Relaxed structures from a DFT study of the aqueous equilibrium [VOCl(H2O)4]⁺ ⇌ [VOCl(OH)(H2O)2] + H2O + H⁺

They can include metastable forms and fragments. Learned potentials proposed many of the starting structures.

A dissolved species (1 Cl, 8 H, 5 O and 1 V atoms, charge +1, doublet), relaxed in B3LYP-D4 in a continuum of water:
15
pbc="F F F"
V -0.155 0.435 0.7
Cl -1.423 -0.941 2.073
O -0.207 -1.216 -0.903
O 1.536 -0.608 1.239
O 0.06 1.73 1.578
O -1.87 1.001 -0.292
O 0.897 1.212 -0.941
H 0.16 -2.076 -0.642
H -1.078 -1.409 -1.285
H 2.247 -0.683 0.578
H 1.436 -1.486 1.646
H -1.791 1.234 -1.233
H -2.673 0.46 -0.199
H 1.645 1.803 -0.749
H 1.218 0.544 -1.572

A dissolved species (1 Cl, 6 H, 4 O and 1 V atoms, charge +1, doublet), relaxed in B3LYP-D4 in a continuum of water:
12
pbc="F F F"
V -0.171 -0.433 -0.211
Cl -0.288 -2.498 0.781
O -0.707 -0.553 -1.68
O 1.842 -0.735 -0.354
O 0.397 1.483 0.17
O -1.792 0.093 0.904
H 2.174 -1.632 -0.533
H 2.381 -0.12 -0.883
H 1.159 1.875 -0.292
H -0.263 2.189 0.281
H -2.276 0.909 0.684
H -2.456 -0.58 1.134

A dissolved species (1 Cl, 8 H, 5 O and 1 V atoms, charge +1, doublet), relaxed in B3LYP-D4 in a continuum of water:
15
pbc="F F F"
V -0.272 -0.792 -0.07
Cl -2.539 -0.781 0.428
O -0.692 -0.053 -1.944
O 1.728 -0.213 -0.345
O -0.215 1.46 0.396
O 0.156 -0.883 1.945
O 0.013 -2.299 -0.447
H 1.015 -0.529 2.235
H -0.032 0.532 -2.355
H -0.824 2.014 -0.118
H -0.359 1.709 1.323
H -1.564 0.34 -2.115
H 2.23 -0.671 -1.039
H 1.863 0.741 -0.478
H -0.507 -0.575 2.585

A dissolved species with 12 outer waters (1 Cl, 32 H, 17 O and 1 V atoms, charge +1, doublet), relaxed in B3LYP-D4 in a continuum of water:
51
pbc="F F F"
V -0.606 -2.351 0.127
Cl -2.787 -2.439 1.108
O -1.368 -1.836 -1.685
O 1.204 -1.716 -0.601
O -0.864 -0.015 0.437
O 0.239 -2.177 1.967
O -0.412 -3.909 -0.099
H 1.085 -1.649 1.967
H -0.756 -1.304 -2.261
H -1.787 0.268 0.275
H -0.656 0.37 1.324
H -2.3 -1.512 -1.855
H 1.164 -1.192 -1.447
H 1.775 -1.237 0.061
H -0.317 -1.832 2.728
O 1.67 -0.489 -5.336
H 2.524 -0.033 -5.404
H 1.115 -0.065 -6.01
O -2.586 2.449 -1.774
H -2.899 3.299 -1.431
H -2.95 1.784 -1.16
O 0.576 -0.413 -2.828
H 0.453 0.518 -2.523
H 0.973 -0.4 -3.732
O 0.084 1.838 -1.381
H -0.807 2.203 -1.594
H -0.124 1.167 -0.686
O -3.673 0.449 0.16
H -3.654 -0.423 0.609
H -4.219 1.022 0.722
O -0.36 1.261 2.81
H 0.574 1.563 2.672
H -0.893 2.066 2.884
O 2.18 1.903 2.144
H 2.796 2.328 2.76
H 2.139 2.487 1.337
O 1.893 3.401 -0.079
H 1.235 2.88 -0.609
H 2.687 3.445 -0.633
O -1.105 -1.097 3.968
H -2.055 -1.204 3.798
H -0.896 -0.177 3.68
O 2.441 -0.744 1.521
H 2.418 0.217 1.754
H 3.342 -1.081 1.743
O 4.901 -1.8 2.096
H 5.619 -1.423 1.563
H 5.183 -1.664 3.015
O -3.762 -0.874 -2.284
H -3.97 -0.318 -1.503
H -4.464 -1.543 -2.314

A dissolved species (1 Cl, 5 H, 4 O and 1 V atoms, doublet), relaxed in B3LYP-D4 in a continuum of water:
11
pbc="F F F"
V 0.167 0.135 -0.295
Cl -1.645 -0.239 -1.716
O 1.267 1.09 -0.944
O 0.899 -1.715 -0.918
O 0.593 -0.514 1.398
O -1.048 1.528 0.649
H 0.422 0.062 2.159
H 0.375 -2.236 -1.549
H -0.638 2.078 1.339
H 1.168 -2.32 -0.206
H -1.561 2.131 0.084

A dissolved species (1 Cl, 7 H, 5 O and 1 V atoms, doublet), relaxed in B3LYP-D4 in a continuum of water:
14
pbc="F F F"
V -0.468 0.645 0.034
Cl 0.282 1.092 -2.229
O -1.852 -0.719 -0.725
O 1.281 1.535 0.737
O -1.441 1.898 0.203
O -0.606 -0.33 1.649
O 1.058 -1.15 -0.4
H -1.723 -1.022 -1.639
H -1.983 -1.517 -0.185
H 1.922 1.794 0.052
H 1.78 1.023 1.396
H -0.21 0.088 2.428
H 1.158 -1.352 -1.344
H 0.801 -1.985 0.022

A dissolved species (1 Cl, 5 H, 4 O and 1 V atoms, doublet), relaxed in B3LYP-D4 in a continuum of water:
11
pbc="F F F"
V 0.133 -0.266 0.347
Cl 1.541 1.472 1.02
O -0.839 -0.549 -1.215
O -1.407 0.924 1.074
O 0.061 -1.456 1.406
O 1.72 -0.945 -0.816
H -1.191 1.834 1.339
H 1.5 -1.153 -1.741
H 2.544 -0.429 -0.831
H -2.265 0.958 0.619
H -1.796 -0.392 -1.203

A dissolved species (1 Cl, 5 H, 4 O and 1 V atoms, doublet), relaxed in B3LYP-D4 in a continuum of water:
11
pbc="F F F"
V -0.412 0.085 -0.18
Cl -0.788 1.609 1.548
O 0.397 1.679 -1.252
O -0.697 -1.383 1.264
O -1.703 -0.19 -1.074
O 1.135 -0.784 -0.743
H 0.467 2.544 -0.814
H 1.259 1.503 -1.667
H -0.233 -2.235 1.205
H -0.689 -1.12 2.2
H 1.266 -1.71 -0.486

A dissolved species with 12 outer waters (1 Cl, 29 H, 16 O and 1 V atoms, doublet), relaxed in B3LYP-D4 in a continuum of water:
47
pbc="F F F"
V 1.805 0.189 -0.826
Cl 0.285 -0.237 -2.62
O 3.182 0.651 -1.479
O 1.916 -1.802 -0.678
O 1.98 0.144 1.085
O 0.771 1.889 -0.539
H 1.774 0.982 1.535
H 1.583 -2.473 -1.344
H 0.578 2.205 0.392
H 2.375 -2.297 0.062
H 0.054 2.22 -1.155
O 1.027 -3.713 -2.262
H 0.95 -3.419 -3.183
H 0.093 -3.847 -1.957
O 3.171 -3.183 1.208
H 2.543 -3.611 1.809
H 3.575 -2.445 1.734
O -1.551 0.827 2.84
H -2.256 0.791 2.155
H -1.048 -0.006 2.692
O -0.044 -1.352 1.997
H 0.26 -2.173 2.41
H 0.774 -0.868 1.693
O -1.638 -1.406 -0.235
H -1.032 -1.438 0.548
H -1.108 -1.002 -0.95
O -1.527 -3.95 -1.322
H -1.637 -3.079 -0.868
H -1.616 -4.615 -0.623
O -3.449 2.742 -0.873
H -3.439 1.943 -0.286
H -3.509 3.498 -0.269
O 0.409 2.478 1.994
H 0.265 3.395 2.271
H -0.363 1.951 2.341
O -0.375 5.257 -3.182
H -0.667 4.373 -2.863
H -1.021 5.496 -3.864
O -1.102 2.769 -2.181
H -1.147 2.051 -2.833
H -1.982 2.761 -1.712
O 4.122 -0.895 2.3
H 4.007 -0.767 3.253
H 3.339 -0.443 1.877
O -3.34 0.512 0.702
H -4.199 0.11 0.904
H -2.793 -0.212 0.301

A dissolved species with 12 outer waters (1 Cl, 31 H, 17 O and 1 V atoms, doublet), relaxed in B3LYP-D4 in a continuum of water:
50
pbc="F F F"
V -1.978 0.359 -1.491
Cl -0.917 0.398 -3.658
O -2.797 -1.493 -1.987
O -0.684 1.78 -0.87
O -3.263 1.241 -1.831
O -2.277 -0.094 0.377
O 0.004 -1.099 -1.132
H -2.17 -2.16 -2.36
H -3.254 -1.924 -1.222
H 0.106 2.054 -1.405
H -0.411 1.859 0.091
H -2.423 0.684 0.958
H -0.102 -1.876 -1.72
H -0.035 -1.456 -0.212
O 2.161 3.777 0.548
H 2.998 3.379 0.886
H 2.067 3.425 -0.364
O -2.514 2.182 2.06
H -2.703 1.96 2.984
H -1.538 2.308 2.021
O -0.82 -3.162 -2.836
H -0.59 -3.162 -3.779
H -0.838 -4.096 -2.572
O -3.787 -2.226 0.431
H -3.322 -1.346 0.575
H -4.723 -2.084 0.639
O 1.675 2.521 -1.92
H 2.076 1.615 -1.896
H 1.787 2.845 -2.826
O -0.461 -1.672 1.489
H -1.188 -1.057 1.183
H -0.913 -2.527 1.668
O -2.066 -3.948 1.705
H -2.369 -4.166 2.599
H -2.795 -3.413 1.308
O 1.407 -0.012 2.607
H 0.782 -0.698 2.275
H 2.208 -0.094 2.041
O 0.188 2.205 1.597
H 0.646 1.414 1.985
H 0.906 2.829 1.318
O 2.457 -0.04 -1.525
H 2.905 -0.547 -2.22
H 1.56 -0.46 -1.417
O 4.412 2.522 1.558
H 5.231 2.74 1.089
H 4.216 1.585 1.314
O 3.629 -0.03 0.928
H 3.257 -0.082 0.01
H 4.264 -0.759 0.999
